Relaxed structures: TiSi2

In TiSi2, every Ti atom was replaced by Ge, Zr or Hf. Each began in the structure of TiSi2, and the atoms and the lattice relaxed within its symmetry.

TiSi2 (P6222), relaxed in r2SCAN+SOC (our DFT code):
{"group": "P6_222", "cell": {"a": 4.705, "c": 6.561}, "sites": [["Si", "6i", 0.1615, 0.3231, 0], ["Ti", "3c", 0, 0.5, "2/3"]]}

GeSi2 (P6222), unstable to distortion according to a learned potential, relaxed in r2SCAN (our DFT code):
{"group": "P6_222", "cell": {"a": 4.904, "c": 7.008}, "sites": [["Ge", "3c", 0, 0.5, "2/3"], ["Si", "6i", 0.156, 0.312, 0]]}

GeSi2 (P6222), unstable to distortion according to a learned potential, relaxed in PBEsol (VASP):
{"group": "P6_222", "cell": {"a": 4.868, "c": 6.992}, "sites": [["Ge", "3c", 0, 0.5, "2/3"], ["Si", "6i", 0.1597, 0.3194, 0]]}

GeSi2 (P6222), unstable to distortion according to a learned potential, relaxed in LDA (our DFT code):
{"group": "P6_222", "cell": {"a": 4.844, "c": 6.958}, "sites": [["Ge", "3c", 0, 0.5, "2/3"], ["Si", "6i", 0.1595, 0.3191, 0]]}

GeSi2 (P6222), unstable to distortion according to a learned potential, relaxed in r2SCAN+SOC (our DFT code):
{"group": "P6_222", "cell": {"a": 4.903, "c": 7.01}, "sites": [["Ge", "3c", 0, 0.5, "2/3"], ["Si", "6i", 0.156, 0.312, 0]]}

GeSi2 (P6222), unstable to distortion according to a learned potential, relaxed in HSE06 (our DFT code):
{"group": "P6_222", "cell": {"a": 4.898, "c": 7.01}, "sites": [["Ge", "3c", 0, 0.5, "2/3"], ["Si", "6i", 0.1581, 0.3163, 0]]}

ZrSi2 (P6222), relaxed in r2SCAN (our DFT code):
{"group": "P6_222", "cell": {"a": 5.0, "c": 6.907}, "sites": [["Si", "6i", 0.1569, 0.3138, 0], ["Zr", "3c", 0, 0.5, "2/3"]]}

ZrSi2 (P6222), relaxed in PBEsol (VASP):
{"group": "P6_222", "cell": {"a": 4.957, "c": 6.882}, "sites": [["Si", "6i", 0.1589, 0.3179, 0], ["Zr", "3c", 0, 0.5, "2/3"]]}

ZrSi2 (P6222), relaxed in LDA (our DFT code):
{"group": "P6_222", "cell": {"a": 4.927, "c": 6.84}, "sites": [["Si", "6i", 0.1589, 0.3179, 0], ["Zr", "3c", 0, 0.5, "2/3"]]}

ZrSi2 (P6222), relaxed in r2SCAN+SOC (our DFT code):
{"group": "P6_222", "cell": {"a": 5.0, "c": 6.907}, "sites": [["Si", "6i", 0.157, 0.314, 0], ["Zr", "3c", 0, 0.5, "2/3"]]}

ZrSi2 (P6222), relaxed in HSE06 (our DFT code):
{"group": "P6_222", "cell": {"a": 4.981, "c": 6.887}, "sites": [["Si", "6i", 0.1582, 0.3164, 0], ["Zr", "3c", 0, 0.5, "2/3"]]}

HfSi2 (P6222), relaxed in r2SCAN (our DFT code):
{"group": "P6_222", "cell": {"a": 4.932, "c": 6.836}, "sites": [["Hf", "3c", 0, 0.5, "2/3"], ["Si", "6i", 0.1586, 0.3172, 0]]}

HfSi2 (P6222), relaxed in PBEsol (VASP):
{"group": "P6_222", "cell": {"a": 4.904, "c": 6.823}, "sites": [["Hf", "3c", 0, 0.5, "2/3"], ["Si", "6i", 0.16, 0.3201, 0]]}

HfSi2 (P6222), relaxed in LDA (our DFT code):
{"group": "P6_222", "cell": {"a": 4.868, "c": 6.77}, "sites": [["Hf", "3c", 0, 0.5, "2/3"], ["Si", "6i", 0.1603, 0.3206, 0]]}

HfSi2 (P6222), relaxed in r2SCAN+SOC (our DFT code):
{"group": "P6_222", "cell": {"a": 4.93, "c": 6.83}, "sites": [["Hf", "3c", 0, 0.5, "2/3"], ["Si", "6i", 0.1586, 0.3173, 0]]}

HfSi2 (P6222), relaxed in HSE06 (our DFT code):
{"group": "P6_222", "cell": {"a": 4.935, "c": 6.841}, "sites": [["Hf", "3c", 0, 0.5, "2/3"], ["Si", "6i", 0.1591, 0.3181, 0]]}

HfSi2 (P6222), held on the lattice of TiSi2, relaxed in r2SCAN (our DFT code):
{"group": "P6_222", "cell": {"a": 4.705, "c": 6.562}, "sites": [["Hf", "3c", 0, 0.5, "2/3"], ["Si", "6i", 0.1595, 0.319, 0]]}

HfSi2 (P6222), held on the lattice of TiSi2, relaxed in PBEsol (VASP):
{"group": "P6_222", "cell": {"a": 4.685, "c": 6.546}, "sites": [["Hf", "3c", 0, 0.5, "2/3"], ["Si", "6i", 0.1604, 0.3209, 0]]}

HfSi2 (P6222), held on the lattice of TiSi2, relaxed in LDA (our DFT code):
{"group": "P6_222", "cell": {"a": 4.652, "c": 6.497}, "sites": [["Hf", "3c", 0, 0.5, "2/3"], ["Si", "6i", 0.1607, 0.3213, 0]]}

HfSi2 (P6222), held on the lattice of TiSi2, relaxed in r2SCAN+SOC (our DFT code):
{"group": "P6_222", "cell": {"a": 4.705, "c": 6.561}, "sites": [["Hf", "3c", 0, 0.5, "2/3"], ["Si", "6i", 0.1595, 0.319, 0]]}

HfSi2 (P6222), held on the lattice of TiSi2, relaxed in HSE06 (our DFT code):
{"group": "P6_222", "cell": {"a": 4.698, "c": 6.539}, "sites": [["Hf", "3c", 0, 0.5, "2/3"], ["Si", "6i", 0.1598, 0.3196, 0]]}
